Relaxed structures from a DFT study of these cases:
- RuO4 adsorbed on a full inhibitor layer of 3-hexyne (bound by hexyne → C6H9* + ½ H2; 2.8 per nm²) on bare TiN(100)
- the reaction RuO4 → RuO3* + O* at a full inhibitor layer of 3-hexyne (bound by hexyne → C6H9* + ½ H2; 2.8 per nm²), less one molecule per cell, on bare TiN(100)

They can include metastable forms and reference structures, such as a clean host or a free molecule. Learned potentials proposed many of the starting structures, and made any amorphous part.

A slab (C30H45N80O4RuTi80), relaxed in r2SCAN+rVV10 with the first 80 atoms held:
240
Lattice="13.3585 0 0 0 13.3585 0 0 0 25" pbc="T T F"
N 0 0 6
N 6.679 0 6
Ti 4.676 0.668 6
Ti 11.355 0.668 6
N 2.672 1.336 6
N 9.351 1.336 6
Ti 0.668 2.004 6
Ti 7.347 2.004 6
N 5.343 2.672 6
N 12.023 2.672 6
Ti 3.34 3.34 6
Ti 10.019 3.34 6
N 1.336 4.008 6
N 8.015 4.008 6
Ti 6.011 4.676 6
Ti 12.691 4.676 6
N 4.008 5.343 6
N 10.687 5.343 6
Ti 2.004 6.011 6
Ti 8.683 6.011 6
N 0 6.679 6
N 6.679 6.679 6
Ti 4.676 7.347 6
Ti 11.355 7.347 6
N 2.672 8.015 6
N 9.351 8.015 6
Ti 0.668 8.683 6
Ti 7.347 8.683 6
N 5.343 9.351 6
N 12.023 9.351 6
Ti 3.34 10.019 6
Ti 10.019 10.019 6
N 1.336 10.687 6
N 8.015 10.687 6
Ti 6.011 11.355 6
Ti 12.691 11.355 6
N 4.008 12.023 6
N 10.687 12.023 6
Ti 2.004 12.691 6
Ti 8.683 12.691 6
Ti 0 0 8.112
Ti 6.679 0 8.112
N 4.676 0.668 8.112
N 11.355 0.668 8.112
Ti 2.672 1.336 8.112
Ti 9.351 1.336 8.112
N 0.668 2.004 8.112
N 7.347 2.004 8.112
Ti 5.343 2.672 8.112
Ti 12.023 2.672 8.112
N 3.34 3.34 8.112
N 10.019 3.34 8.112
Ti 1.336 4.008 8.112
Ti 8.015 4.008 8.112
N 6.011 4.676 8.112
N 12.691 4.676 8.112
Ti 4.008 5.343 8.112
Ti 10.687 5.343 8.112
N 2.004 6.011 8.112
N 8.683 6.011 8.112
Ti 0 6.679 8.112
Ti 6.679 6.679 8.112
N 4.676 7.347 8.112
N 11.355 7.347 8.112
Ti 2.672 8.015 8.112
Ti 9.351 8.015 8.112
N 0.668 8.683 8.112
N 7.347 8.683 8.112
Ti 5.343 9.351 8.112
Ti 12.023 9.351 8.112
N 3.34 10.019 8.112
N 10.019 10.019 8.112
Ti 1.336 10.687 8.112
Ti 8.015 10.687 8.112
N 6.011 11.355 8.112
N 12.691 11.355 8.112
Ti 4.008 12.023 8.112
Ti 10.687 12.023 8.112
N 2.004 12.691 8.112
N 8.683 12.691 8.112
Ti 4.703 0.649 10.22
N 2.67 1.331 10.236
Ti 0.629 1.988 10.219
Ti 7.356 1.981 10.218
N 5.347 2.672 10.232
Ti 10.053 3.336 10.246
Ti 3.347 3.358 10.215
N 1.331 4.005 10.239
N 8.019 4.005 10.238
Ti 5.99 4.705 10.217
Ti 12.662 4.665 10.208
N 4.005 5.349 10.24
Ti 2.036 6.014 10.235
Ti 8.688 6.01 10.243
N 0.009 6.682 10.229
Ti 4.696 7.346 10.241
Ti 11.35 7.351 10.221
Ti 0.643 8.732 10.217
Ti 7.317 8.683 10.238
Ti 3.364 10.009 10.24
Ti 10.037 10.047 10.24
Ti 6.032 11.36 10.234
N 4.003 12.021 10.246
N 10.682 12.028 10.24
Ti 1.964 12.662 10.225
Ti 8.682 12.689 10.249
N 6.688 13.354 10.249
Ti 11.35 0.651 10.26
N 9.357 1.337 10.267
N 12.022 2.66 10.265
N 10.682 5.349 10.252
N 6.687 6.678 10.252
N 2.672 8.019 10.25
N 9.343 8.023 10.251
N 5.343 9.355 10.251
N 12.017 9.357 10.251
N 1.336 10.687 10.262
N 8.021 10.68 10.255
Ti 12.674 11.362 10.275
N 13.349 13.353 10.265
Ti 2.684 1.34 12.207
Ti 5.347 2.669 12.218
Ti 1.339 4.016 12.225
Ti 8.018 4.034 12.222
Ti 0.008 6.685 12.209
Ti 9.337 7.993 12.247
Ti 4.015 12.024 12.24
N 11.333 0.706 12.326
N 0.693 2.003 12.336
N 7.334 2.041 12.285
N 6.023 4.647 12.295
N 12.718 4.702 12.262
N 11.354 7.348 12.332
N 4.668 7.367 12.347
Ti 2.7 8.004 12.261
N 0.67 8.657 12.274
N 7.35 8.655 12.311
N 3.364 10.021 12.339
N 9.993 9.991 12.287
Ti 7.976 10.675 12.348
N 12.697 11.343 12.333
N 6.005 11.382 12.317
N 2.027 12.696 12.302
N 8.664 12.684 12.334
N 4.662 0.675 12.362
Ti 9.313 1.36 12.36
Ti 12.043 2.695 12.437
N 3.334 3.323 12.351
N 10.002 3.343 12.359
Ti 3.992 5.318 12.388
Ti 10.704 5.31 12.381
N 1.995 6.009 12.367
N 8.685 6.004 12.377
Ti 6.635 6.663 12.384
Ti 1.352 10.625 12.399
Ti 6.663 0.005 12.455
Ti 5.336 9.363 12.469
Ti 0.025 0.043 12.551
Ti 12.007 9.303 12.568
Ti 10.623 12.031 12.692
O 12.196 9.536 14.305
O 13.324 13.128 14.298
H 1.798 7.425 14.41
O 10.722 11.927 14.37
C 6.736 0.275 14.628
C 4.066 5.229 14.63
C 12.468 3.03 14.674
C 11.039 5.226 14.749
H 8.816 8.315 14.662
C 5.597 9.569 14.668
C 7.836 0.906 14.836
H 9.007 2.622 14.808
C 11.717 4.042 14.782
C 5.172 5.818 14.797
C 6.425 6.356 14.783
H 12.781 6.528 14.845
C 1.627 9.504 14.811
C 6.783 10.049 14.782
C 8.088 10.354 14.811
Ru 12.799 11.336 14.769
H 2.188 12.791 14.821
C 9.014 1.537 14.943
H 7.664 4.562 14.868
H 10.097 9.556 14.909
C 1.394 10.804 14.867
H 3.431 11.524 14.903
H 9.996 5.154 15.049
H 6.489 7.426 14.985
H 11.258 7.381 15.036
H 8.407 11.381 14.989
H 2.701 3.685 15.094
C 1.712 8.235 15.141
H 4.698 0.484 15.202
H 11.063 0.861 15.187
C 9.081 9.264 15.161
H 0.947 2.175 15.28
H 8.483 6.079 15.292
C 11.771 6.452 15.272
C 2.437 11.828 15.268
C 7.547 5.531 15.375
C 3.011 4.654 15.508
H 2.116 5.286 15.456
C 5.628 0.082 15.626
C 13.297 2.313 15.691
H 4.407 8.133 15.663
H 5.452 12.363 15.733
C 10.157 0.995 15.772
H 12.928 1.297 15.831
C 4.765 9.15 15.851
H 3.857 9.751 15.889
H 9.908 0.026 16.196
H 9.052 9.039 16.233
H 7.382 5.304 16.433
H 11.902 6.402 16.358
O 12.58 11.384 16.457
H 10.373 1.699 16.581
C 1.683 7.799 16.582
H 0.962 6.992 16.733
C 2.463 11.979 16.789
H 6.075 1.785 16.887
H 0.367 4.068 16.898
H 2.662 7.428 16.903
C 5.907 0.71 16.986
C 13.349 3.05 17.024
H 4.308 3.787 17.004
C 3.463 4.477 16.955
H 3.158 12.768 17.081
H 1.403 8.635 17.224
H 6.371 8.569 17.19
C 5.492 9.218 17.188
H 1.467 12.232 17.154
H 2.772 11.052 17.278
H 6.807 0.277 17.429
H 3.789 5.431 17.375
H 5.833 10.235 17.396
H 12.351 3.118 17.46
H 2.66 4.081 17.578
H 5.078 0.555 17.68
H 0.635 2.527 17.734
H 4.837 8.907 18.006

A slab (C30H45N80O4RuTi80), relaxed in r2SCAN+rVV10 with the first 80 atoms held:
240
Lattice="13.3585 0 0 0 13.3585 0 0 0 25" pbc="T T F"
N 0 0 6
N 6.679 0 6
Ti 4.676 0.668 6
Ti 11.355 0.668 6
N 2.672 1.336 6
N 9.351 1.336 6
Ti 0.668 2.004 6
Ti 7.347 2.004 6
N 5.343 2.672 6
N 12.023 2.672 6
Ti 3.34 3.34 6
Ti 10.019 3.34 6
N 1.336 4.008 6
N 8.015 4.008 6
Ti 6.011 4.676 6
Ti 12.691 4.676 6
N 4.008 5.343 6
N 10.687 5.343 6
Ti 2.004 6.011 6
Ti 8.683 6.011 6
N 0 6.679 6
N 6.679 6.679 6
Ti 4.676 7.347 6
Ti 11.355 7.347 6
N 2.672 8.015 6
N 9.351 8.015 6
Ti 0.668 8.683 6
Ti 7.347 8.683 6
N 5.343 9.351 6
N 12.023 9.351 6
Ti 3.34 10.019 6
Ti 10.019 10.019 6
N 1.336 10.687 6
N 8.015 10.687 6
Ti 6.011 11.355 6
Ti 12.691 11.355 6
N 4.008 12.023 6
N 10.687 12.023 6
Ti 2.004 12.691 6
Ti 8.683 12.691 6
Ti 0 0 8.112
Ti 6.679 0 8.112
N 4.676 0.668 8.112
N 11.355 0.668 8.112
Ti 2.672 1.336 8.112
Ti 9.351 1.336 8.112
N 0.668 2.004 8.112
N 7.347 2.004 8.112
Ti 5.343 2.672 8.112
Ti 12.023 2.672 8.112
N 3.34 3.34 8.112
N 10.019 3.34 8.112
Ti 1.336 4.008 8.112
Ti 8.015 4.008 8.112
N 6.011 4.676 8.112
N 12.691 4.676 8.112
Ti 4.008 5.343 8.112
Ti 10.687 5.343 8.112
N 2.004 6.011 8.112
N 8.683 6.011 8.112
Ti 0 6.679 8.112
Ti 6.679 6.679 8.112
N 4.676 7.347 8.112
N 11.355 7.347 8.112
Ti 2.672 8.015 8.112
Ti 9.351 8.015 8.112
N 0.668 8.683 8.112
N 7.347 8.683 8.112
Ti 5.343 9.351 8.112
Ti 12.023 9.351 8.112
N 3.34 10.019 8.112
N 10.019 10.019 8.112
Ti 1.336 10.687 8.112
Ti 8.015 10.687 8.112
N 6.011 11.355 8.112
N 12.691 11.355 8.112
Ti 4.008 12.023 8.112
Ti 10.687 12.023 8.112
N 2.004 12.691 8.112
N 8.683 12.691 8.112
Ti 4.703 0.658 10.217
Ti 11.327 0.663 10.248
N 2.672 1.334 10.231
Ti 0.642 2.014 10.215
Ti 7.366 1.976 10.225
N 5.35 2.675 10.232
Ti 10.049 3.338 10.241
Ti 3.345 3.359 10.214
N 1.331 4.019 10.235
N 8.017 4.006 10.237
Ti 5.991 4.706 10.216
Ti 12.658 4.675 10.217
N 4.003 5.351 10.244
Ti 2.032 6.033 10.24
Ti 8.697 6.013 10.249
N 0.005 6.685 10.243
Ti 4.679 7.352 10.249
Ti 11.354 7.359 10.243
Ti 0.657 8.722 10.23
Ti 7.319 8.672 10.242
Ti 3.357 9.989 10.229
Ti 10.032 10.033 10.249
Ti 12.671 11.334 10.23
Ti 6.027 11.354 10.239
N 4.01 12.017 10.237
Ti 1.995 12.662 10.22
Ti 8.68 12.684 10.243
N 6.685 13.351 10.248
N 13.348 13.354 10.249
N 9.351 1.335 10.265
N 12.023 2.662 10.257
N 10.683 5.35 10.261
N 6.682 6.676 10.257
N 2.662 8.018 10.258
N 9.346 8.02 10.254
N 5.343 9.352 10.253
N 12.017 9.351 10.256
N 1.342 10.692 10.255
N 8.02 10.676 10.256
N 10.684 12.025 10.266
Ti 0.004 0.01 12.232
Ti 2.672 1.335 12.207
Ti 5.343 2.668 12.217
Ti 1.338 4.01 12.22
Ti 8.016 4.026 12.22
Ti 13.352 6.688 12.241
Ti 4.017 12.03 12.229
N 0.691 1.999 12.323
N 7.331 2.037 12.295
N 3.331 3.324 12.342
N 9.999 3.33 12.332
N 6.019 4.646 12.29
N 12.716 4.697 12.29
Ti 9.355 7.986 12.267
N 7.336 8.649 12.286
N 0.638 8.692 12.271
N 3.372 10.022 12.286
N 10.007 9.996 12.273
Ti 7.982 10.673 12.342
N 6.005 11.375 12.316
N 12.727 11.377 12.299
N 2.006 12.714 12.337
N 8.678 12.674 12.333
Ti 6.666 0.001 12.444
N 4.664 0.675 12.364
N 11.36 0.68 12.368
Ti 9.322 1.333 12.37
Ti 12.047 2.685 12.385
Ti 3.993 5.328 12.379
Ti 10.707 5.303 12.427
N 1.994 6.006 12.354
N 8.684 6 12.387
Ti 6.634 6.655 12.388
N 11.358 7.346 12.374
N 4.657 7.369 12.362
Ti 2.656 8.02 12.382
Ti 1.368 10.713 12.4
Ti 5.328 9.359 12.486
Ti 12.041 9.37 12.599
Ti 10.672 12.027 12.568
O 10.764 11.818 14.338
O 12.043 9.59 14.386
H 8.44 8.011 14.49
C 6.712 0.159 14.628
C 4.044 5.161 14.645
H 9.981 8.949 14.568
C 1.898 10.767 14.633
C 12.523 2.836 14.677
C 10.853 4.866 14.726
H 0.009 7.686 14.724
C 2.108 8.156 14.673
C 5.614 9.576 14.699
C 7.784 0.829 14.824
H 8.979 2.532 14.828
C 11.692 3.761 14.787
H 7.51 4.438 14.832
H 9.807 4.564 14.79
C 5.136 5.768 14.806
H 1.09 6.249 14.761
C 6.397 6.302 14.775
C 1.979 9.518 14.776
C 6.83 9.991 14.752
C 8.161 10.129 14.755
C 8.975 1.445 14.929
H 1.009 1.863 14.946
H 2.113 4.262 14.9
H 3.102 7.765 14.894
H 3.086 12.472 14.866
H 3.869 2.473 15.007
C 8.964 8.859 14.951
H 8.628 11.084 14.985
H 12.984 0.814 15.126
C 0.954 7.279 15.101
H 6.469 7.354 15.054
H 8.469 5.893 15.19
H 10.932 7.002 15.219
H 1.396 12.746 15.17
H 4.722 0.451 15.298
C 7.5 5.42 15.328
H 11.006 0.773 15.352
C 13.352 1.823 15.361
C 2.2 12.033 15.35
C 3.044 4.421 15.464
H 5.323 12.182 15.503
C 5.606 13.237 15.601
C 11.19 6.034 15.65
Ru 11.65 10.909 15.716
C 10.041 0.871 15.839
C 3.603 3.063 15.89
H 12.255 6.049 15.871
H 4.653 8.164 15.966
H 9.069 8.61 16.01
C 4.895 9.232 15.986
H 3.931 9.737 16.003
H 0.836 7.241 16.191
O 12.879 12.009 16.174
H 9.75 13.244 16.197
H 2.764 5.006 16.346
H 7.375 5.215 16.397
H 2.873 2.498 16.474
H 4.507 3.188 16.488
H 10.665 5.941 16.606
H 10.16 1.528 16.705
C 0.04 1.985 16.877
O 10.601 10.34 16.929
C 2.45 11.917 16.85
C 5.964 0.195 17.049
H 0.442 2.964 17.148
H 3.347 11.337 17.069
H 6.216 1.251 17.162
H 0.663 1.206 17.32
H 12.4 1.898 17.303
H 6.617 8.983 17.289
C 5.677 9.54 17.256
H 5.927 10.602 17.318
H 1.596 11.45 17.339
H 2.586 12.913 17.282
H 6.834 12.971 17.362
H 5.136 13.322 17.721
H 5.094 9.276 18.14

A slab (C30H45N80O4RuTi80), relaxed in r2SCAN+rVV10 with the first 80 atoms held:
240
Lattice="13.3585 0 0 0 13.3585 0 0 0 25" pbc="T T F"
N 0 0 6
N 6.679 0 6
Ti 4.676 0.668 6
Ti 11.355 0.668 6
N 2.672 1.336 6
N 9.351 1.336 6
Ti 0.668 2.004 6
Ti 7.347 2.004 6
N 5.343 2.672 6
N 12.023 2.672 6
Ti 3.34 3.34 6
Ti 10.019 3.34 6
N 1.336 4.008 6
N 8.015 4.008 6
Ti 6.011 4.676 6
Ti 12.691 4.676 6
N 4.008 5.343 6
N 10.687 5.343 6
Ti 2.004 6.011 6
Ti 8.683 6.011 6
N 0 6.679 6
N 6.679 6.679 6
Ti 4.676 7.347 6
Ti 11.355 7.347 6
N 2.672 8.015 6
N 9.351 8.015 6
Ti 0.668 8.683 6
Ti 7.347 8.683 6
N 5.343 9.351 6
N 12.023 9.351 6
Ti 3.34 10.019 6
Ti 10.019 10.019 6
N 1.336 10.687 6
N 8.015 10.687 6
Ti 6.011 11.355 6
Ti 12.691 11.355 6
N 4.008 12.023 6
N 10.687 12.023 6
Ti 2.004 12.691 6
Ti 8.683 12.691 6
Ti 0 0 8.112
Ti 6.679 0 8.112
N 4.676 0.668 8.112
N 11.355 0.668 8.112
Ti 2.672 1.336 8.112
Ti 9.351 1.336 8.112
N 0.668 2.004 8.112
N 7.347 2.004 8.112
Ti 5.343 2.672 8.112
Ti 12.023 2.672 8.112
N 3.34 3.34 8.112
N 10.019 3.34 8.112
Ti 1.336 4.008 8.112
Ti 8.015 4.008 8.112
N 6.011 4.676 8.112
N 12.691 4.676 8.112
Ti 4.008 5.343 8.112
Ti 10.687 5.343 8.112
N 2.004 6.011 8.112
N 8.683 6.011 8.112
Ti 0 6.679 8.112
Ti 6.679 6.679 8.112
N 4.676 7.347 8.112
N 11.355 7.347 8.112
Ti 2.672 8.015 8.112
Ti 9.351 8.015 8.112
N 0.668 8.683 8.112
N 7.347 8.683 8.112
Ti 5.343 9.351 8.112
Ti 12.023 9.351 8.112
N 3.34 10.019 8.112
N 10.019 10.019 8.112
Ti 1.336 10.687 8.112
Ti 8.015 10.687 8.112
N 6.011 11.355 8.112
N 12.691 11.355 8.112
Ti 4.008 12.023 8.112
Ti 10.687 12.023 8.112
N 2.004 12.691 8.112
N 8.683 12.691 8.112
Ti 4.704 0.657 10.215
Ti 11.327 0.663 10.248
N 2.672 1.333 10.231
Ti 0.643 2.014 10.215
Ti 7.365 1.976 10.225
N 5.35 2.674 10.232
Ti 10.05 3.339 10.24
Ti 3.345 3.358 10.216
N 1.332 4.019 10.237
N 8.017 4.006 10.237
Ti 5.989 4.705 10.217
Ti 12.659 4.677 10.217
N 4.002 5.351 10.245
Ti 2.032 6.032 10.243
Ti 8.696 6.012 10.248
N 0.005 6.686 10.242
Ti 11.354 7.359 10.243
Ti 0.655 8.722 10.232
Ti 7.318 8.673 10.241
Ti 3.356 9.99 10.229
Ti 10.032 10.034 10.249
Ti 12.672 11.334 10.23
Ti 6.027 11.353 10.237
N 4.011 12.017 10.236
Ti 1.995 12.661 10.22
Ti 8.681 12.684 10.242
N 6.686 13.351 10.249
N 13.349 13.354 10.249
N 9.352 1.335 10.263
N 12.024 2.663 10.257
N 10.683 5.351 10.261
N 6.681 6.676 10.257
Ti 4.679 7.351 10.251
N 2.662 8.018 10.261
N 9.346 8.02 10.254
N 5.342 9.351 10.253
N 12.017 9.352 10.257
N 1.341 10.691 10.253
N 8.02 10.676 10.256
N 10.685 12.025 10.266
Ti 0.004 0.01 12.233
Ti 2.672 1.335 12.207
Ti 5.344 2.665 12.219
Ti 1.337 4.009 12.223
Ti 8.016 4.026 12.219
Ti 13.351 6.689 12.242
Ti 4.018 12.029 12.227
N 0.691 1.999 12.321
N 7.333 2.036 12.295
N 3.331 3.32 12.349
N 10 3.331 12.331
N 6.019 4.645 12.292
N 12.715 4.698 12.287
Ti 9.353 7.987 12.266
N 7.335 8.65 12.286
N 0.636 8.691 12.275
N 3.371 10.021 12.285
N 10.005 9.997 12.273
Ti 7.98 10.673 12.342
N 6.005 11.376 12.315
N 12.726 11.378 12.3
N 2.007 12.713 12.342
N 8.679 12.675 12.331
Ti 6.67 0.001 12.442
N 4.667 0.67 12.353
N 11.361 0.68 12.368
Ti 9.325 1.336 12.365
Ti 12.049 2.688 12.381
Ti 3.99 5.322 12.39
Ti 10.706 5.305 12.428
N 1.995 6.006 12.354
N 8.684 5.999 12.385
Ti 6.631 6.655 12.382
N 11.357 7.346 12.375
N 4.656 7.37 12.364
Ti 2.655 8.021 12.371
Ti 1.368 10.714 12.413
Ti 5.327 9.361 12.487
Ti 12.04 9.371 12.601
Ti 10.668 12.027 12.569
O 10.742 11.817 14.34
O 12.032 9.601 14.386
H 0.765 6.388 14.523
H 8.432 8.027 14.475
C 6.729 0.169 14.633
C 4.06 5.177 14.64
H 9.972 8.965 14.581
C 1.882 10.738 14.615
C 12.556 2.856 14.685
C 10.857 4.862 14.717
C 2.067 8.129 14.714
C 5.602 9.589 14.697
C 7.808 0.826 14.83
H 4.313 1.523 14.81
H 8.979 2.542 14.805
C 11.713 3.769 14.785
H 9.816 4.541 14.774
C 5.159 5.777 14.807
C 6.416 6.31 14.789
C 1.978 9.487 14.783
C 6.817 10.008 14.754
C 8.148 10.144 14.753
C 8.992 1.457 14.922
H 1.058 1.903 14.935
H 7.529 4.45 14.864
H 3.048 7.686 14.893
H 3.02 12.468 14.933
H 6.486 7.369 15.039
H 13.315 7.906 15.031
C 8.949 8.871 14.95
H 8.616 11.097 14.989
H 13.042 0.84 15.126
H 2.016 4.822 15.118
C 0.864 7.31 15.118
H 8.495 5.91 15.175
H 10.936 7.001 15.207
H 1.324 12.678 15.236
H 11.026 0.771 15.296
C 7.529 5.442 15.34
H 4.98 12.479 15.264
C 0.045 1.852 15.358
H 3.089 3.479 15.401
C 2.146 11.98 15.392
C 3.011 4.569 15.502
C 5.595 13.319 15.6
C 11.162 6.031 15.653
Ru 11.63 10.915 15.723
C 10.084 0.911 15.818
C 4.739 1.215 15.772
H 12.214 6.038 15.927
H 4.641 8.152 15.931
H 9.038 8.613 16.009
C 4.884 9.219 15.976
H 3.921 9.723 16.007
H 5.341 2.044 16.15
H 0.93 6.963 16.156
O 12.818 12.053 16.201
H 9.793 13.308 16.238
H 7.421 5.261 16.415
H 3.913 1.043 16.466
H 10.25 1.61 16.642
H 10.59 5.948 16.582
H 6 13.023 16.573
C 0.105 2.013 16.873
O 10.596 10.298 16.924
C 2.383 11.797 16.888
C 3.123 4.966 16.971
H 0.473 3.006 17.138
H 3.051 6.05 17.083
H 3.336 11.307 17.09
C 5.671 9.498 17.249
H 0.766 1.261 17.306
H 12.476 1.885 17.313
H 6.604 8.929 17.273
H 5.935 10.555 17.324
H 1.582 11.205 17.327
H 4.088 4.654 17.375
H 2.394 12.765 17.393
H 2.335 4.505 17.569
H 5.087 9.228 18.131

A slab (C30H45N80O4RuTi80), relaxed in r2SCAN+rVV10 with the first 80 atoms held:
240
Lattice="13.3585 0 0 0 13.3585 0 0 0 25" pbc="T T F"
N 0 0 6
N 6.679 0 6
Ti 4.676 0.668 6
Ti 11.355 0.668 6
N 2.672 1.336 6
N 9.351 1.336 6
Ti 0.668 2.004 6
Ti 7.347 2.004 6
N 5.343 2.672 6
N 12.023 2.672 6
Ti 3.34 3.34 6
Ti 10.019 3.34 6
N 1.336 4.008 6
N 8.015 4.008 6
Ti 6.011 4.676 6
Ti 12.691 4.676 6
N 4.008 5.343 6
N 10.687 5.343 6
Ti 2.004 6.011 6
Ti 8.683 6.011 6
N 0 6.679 6
N 6.679 6.679 6
Ti 4.676 7.347 6
Ti 11.355 7.347 6
N 2.672 8.015 6
N 9.351 8.015 6
Ti 0.668 8.683 6
Ti 7.347 8.683 6
N 5.343 9.351 6
N 12.023 9.351 6
Ti 3.34 10.019 6
Ti 10.019 10.019 6
N 1.336 10.687 6
N 8.015 10.687 6
Ti 6.011 11.355 6
Ti 12.691 11.355 6
N 4.008 12.023 6
N 10.687 12.023 6
Ti 2.004 12.691 6
Ti 8.683 12.691 6
Ti 0 0 8.112
Ti 6.679 0 8.112
N 4.676 0.668 8.112
N 11.355 0.668 8.112
Ti 2.672 1.336 8.112
Ti 9.351 1.336 8.112
N 0.668 2.004 8.112
N 7.347 2.004 8.112
Ti 5.343 2.672 8.112
Ti 12.023 2.672 8.112
N 3.34 3.34 8.112
N 10.019 3.34 8.112
Ti 1.336 4.008 8.112
Ti 8.015 4.008 8.112
N 6.011 4.676 8.112
N 12.691 4.676 8.112
Ti 4.008 5.343 8.112
Ti 10.687 5.343 8.112
N 2.004 6.011 8.112
N 8.683 6.011 8.112
Ti 0 6.679 8.112
Ti 6.679 6.679 8.112
N 4.676 7.347 8.112
N 11.355 7.347 8.112
Ti 2.672 8.015 8.112
Ti 9.351 8.015 8.112
N 0.668 8.683 8.112
N 7.347 8.683 8.112
Ti 5.343 9.351 8.112
Ti 12.023 9.351 8.112
N 3.34 10.019 8.112
N 10.019 10.019 8.112
Ti 1.336 10.687 8.112
Ti 8.015 10.687 8.112
N 6.011 11.355 8.112
N 12.691 11.355 8.112
Ti 4.008 12.023 8.112
Ti 10.687 12.023 8.112
N 2.004 12.691 8.112
N 8.683 12.691 8.112
Ti 4.702 0.649 10.221
N 2.67 1.331 10.235
Ti 0.629 1.987 10.22
Ti 7.355 1.981 10.219
N 5.347 2.672 10.232
Ti 10.051 3.335 10.247
Ti 3.347 3.357 10.214
N 1.331 4.005 10.238
N 8.019 4.005 10.238
Ti 5.992 4.705 10.218
Ti 12.661 4.665 10.207
N 4.006 5.349 10.241
Ti 2.035 6.014 10.233
Ti 8.688 6.01 10.242
N 0.008 6.682 10.229
Ti 4.697 7.346 10.24
Ti 11.35 7.352 10.221
N 2.673 8.019 10.249
Ti 0.643 8.731 10.216
Ti 7.316 8.683 10.238
Ti 3.364 10.01 10.24
Ti 10.037 10.047 10.241
Ti 6.031 11.36 10.235
N 4.003 12.021 10.246
N 10.682 12.028 10.239
Ti 1.964 12.663 10.225
Ti 8.683 12.689 10.25
N 6.688 13.354 10.249
Ti 11.35 0.651 10.262
N 9.356 1.337 10.268
N 12.021 2.661 10.266
N 10.682 5.349 10.251
N 6.687 6.678 10.252
N 9.343 8.023 10.251
N 5.343 9.356 10.251
N 12.017 9.357 10.25
N 1.336 10.687 10.263
N 8.021 10.68 10.255
Ti 12.673 11.362 10.275
N 13.348 13.353 10.265
Ti 2.682 1.34 12.207
Ti 5.346 2.668 12.22
Ti 1.34 4.017 12.223
Ti 8.018 4.034 12.223
Ti 0.007 6.685 12.208
Ti 9.338 7.994 12.246
Ti 4.015 12.024 12.241
N 11.333 0.706 12.327
N 0.692 2.003 12.337
N 7.333 2.039 12.288
N 3.333 3.325 12.346
N 6.023 4.648 12.295
N 12.718 4.703 12.261
N 11.355 7.348 12.333
N 4.668 7.366 12.347
Ti 2.699 8.003 12.259
N 0.671 8.657 12.273
N 7.35 8.655 12.31
N 3.363 10.022 12.341
N 9.994 9.991 12.287
Ti 7.976 10.675 12.349
N 12.696 11.343 12.333
N 6.005 11.382 12.318
N 2.025 12.695 12.301
N 8.666 12.683 12.333
N 4.662 0.675 12.367
Ti 9.313 1.362 12.363
Ti 12.044 2.697 12.435
N 10.001 3.343 12.36
Ti 3.998 5.318 12.383
Ti 10.703 5.31 12.383
N 1.996 6.008 12.364
N 8.684 6.004 12.377
Ti 6.635 6.666 12.388
Ti 1.355 10.626 12.393
Ti 6.663 0.005 12.454
Ti 5.335 9.363 12.468
Ti 0.023 0.042 12.553
Ti 12.009 9.303 12.571
Ti 10.623 12.03 12.695
O 12.195 9.535 14.308
O 13.319 13.125 14.3
H 1.815 7.428 14.397
O 10.716 11.925 14.373
C 6.76 0.236 14.631
C 4.061 5.213 14.64
C 12.481 3.039 14.677
C 11.028 5.22 14.743
H 8.815 8.301 14.657
C 5.596 9.566 14.666
C 7.843 0.894 14.839
H 8.973 2.637 14.846
C 11.721 4.042 14.782
C 5.154 5.821 14.799
C 6.41 6.364 14.769
C 1.627 9.503 14.819
C 6.786 10.037 14.778
C 8.091 10.341 14.809
Ru 12.793 11.335 14.777
H 2.185 12.79 14.793
C 9.009 1.549 14.943
H 7.625 4.553 14.852
H 12.754 6.541 14.856
H 10.099 9.54 14.905
C 1.389 10.803 14.873
H 3.428 11.524 14.893
H 3.737 2.522 14.974
H 2.092 4.427 14.957
H 9.986 5.133 15.041
H 6.475 7.428 15
H 11.221 7.375 15.043
H 8.411 11.367 14.99
C 1.719 8.231 15.135
H 11.07 0.888 15.153
H 0.95 2.14 15.241
C 9.083 9.249 15.157
H 4.757 0.417 15.321
H 8.47 6.061 15.253
C 11.744 6.451 15.278
C 2.434 11.834 15.254
C 7.529 5.527 15.354
C 3.052 4.516 15.485
H 5.484 12.218 15.607
C 5.689 13.293 15.641
C 13.318 2.314 15.679
H 4.405 8.145 15.68
C 10.172 1.012 15.751
H 12.923 1.311 15.843
C 3.559 3.124 15.871
C 4.763 9.164 15.854
H 3.855 9.766 15.882
H 9.938 0.039 16.176
H 9.054 9.022 16.229
H 4.503 3.2 16.412
H 2.845 5.093 16.392
H 7.377 5.309 16.416
H 11.869 6.397 16.365
H 2.837 2.6 16.499
O 12.565 11.386 16.463
H 10.393 1.715 16.559
C 1.687 7.774 16.569
H 0.977 6.953 16.699
C 2.465 12.013 16.772
H 0.496 4.06 16.862
H 2.669 7.414 16.89
C 0.07 3.063 17.002
H 3.145 12.823 17.043
C 6.049 0.352 17.063
H 6.247 1.425 17.115
H 1.466 12.254 17.138
H 1.39 8.595 17.222
H 6.37 8.607 17.203
C 5.489 9.254 17.19
H 2.794 11.102 17.278
H 5.827 10.275 17.383
H 6.952 13.193 17.391
H 12.441 3.187 17.451
H 0.695 2.516 17.712
H 5.247 0.117 17.766
H 4.834 8.953 18.011
